Relaxed structures from a DFT study of a free-standing (100) film of 8 cation layers cut from tetragonal (P42/nmc) Hf0.5Zr0.5O2; indexed on a 3.6 × 3.6 × 5.2 Å cell, Hf and Zr in alternate planes, 2×1 cell, bare

They can include metastable forms, forms that only their symmetry keeps from distorting, and reference structures, such as a clean host or a free molecule. Many lattices were held, and may come from another functional. Learned potentials proposed many of the starting structures, and made any amorphous part.

A film (16 Hf, 64 O and 16 Zr atoms), relaxed in r2SCAN+rVV10:
96
Lattice="10.3611 0 0 0 7.1601 0 0 0 29.2" pbc="T T F"
O 2.588 3.504 7.008
O 7.606 1.745 8.33
Zr 2.412 3.582 8.745
O 6.388 5.349 8.819
O 8.848 5.356 8.91
O 3.731 1.609 9.049
Zr 7.578 3.648 9.032
O 1.189 5.466 8.99
O 3.71 5.565 8.991
Hf 7.571 7.05 9.087
O 1.106 1.734 9.187
Hf 2.392 7.148 9.337
O 6.122 0.185 10.428
O 6.137 3.353 10.396
Zr 4.999 5.332 10.485
Zr 10.185 5.362 10.486
O 8.859 0.215 10.606
O 8.841 3.352 10.619
Hf 4.819 1.784 10.714
O 3.641 3.612 10.753
Hf 0.116 1.835 10.96
O 1.051 7.053 11.015
O 3.605 7.128 10.974
O 0.992 3.719 11.076
O 6.889 5.334 11.973
O 6.677 1.799 12.51
Hf 2.624 3.637 12.528
Hf 7.748 3.553 12.539
O 9.387 5.398 12.486
O 1.478 1.81 12.626
O 4.03 1.859 12.6
O 4.178 5.298 12.566
Zr 7.75 7.145 12.556
O 9.228 1.793 12.661
Zr 2.544 7.142 12.752
O 1.667 5.358 13.044
O 6.215 3.702 14.13
O 6.151 7.032 14.075
Zr 5.21 1.761 14.329
O 8.788 3.676 14.33
Hf 10.32 5.383 14.319
O 8.721 7.064 14.348
Zr 10.307 1.784 14.409
O 3.632 3.58 14.423
Hf 5.037 5.368 14.397
O 3.615 0.031 14.467
O 1.001 0.049 14.561
O 0.944 3.536 14.568
O 6.81 1.803 15.816
Zr 2.574 3.584 16.139
Zr 7.749 3.595 16.081
O 9.305 1.645 16.207
O 4.181 1.724 16.201
O 6.654 5.324 16.16
O 4.064 5.47 16.207
O 9.275 5.481 16.183
Hf 2.551 0 16.336
O 1.525 5.329 16.303
Hf 7.81 7.143 16.281
O 1.569 1.837 16.377
O 6.119 0.082 17.604
O 8.889 3.559 17.801
O 0.937 7.159 17.799
O 3.71 3.582 17.895
Zr 5.18 5.419 17.938
Zr 10.344 5.387 17.943
Hf 0.007 1.768 17.975
Hf 5.062 1.765 18.031
O 6.28 3.493 18.005
O 8.772 7.154 18.144
O 3.63 0.02 18.191
O 1.054 3.568 18.196
Hf 7.746 3.546 19.558
O 6.687 5.491 19.593
O 6.673 1.62 19.743
Hf 2.557 3.596 19.651
O 1.523 5.506 19.722
O 1.524 1.644 19.789
O 4.092 2.044 19.915
O 9.276 2.033 19.869
O 9.273 5.123 19.895
O 4.113 5.153 19.902
Zr 8.025 7.131 20.174
Zr 2.818 7.141 20.251
O 1.681 3.62 21.449
O 6.873 3.624 21.356
Hf 0.313 5.299 21.411
Hf 5.529 5.291 21.377
O 9.505 0.017 21.532
Zr 0.242 1.924 21.462
Zr 5.439 1.919 21.465
O 4.339 0.026 21.573
O 6.774 6.937 21.768
O 1.562 6.995 21.837
O 4.62 3.567 22.192
O 9.755 3.565 22.181
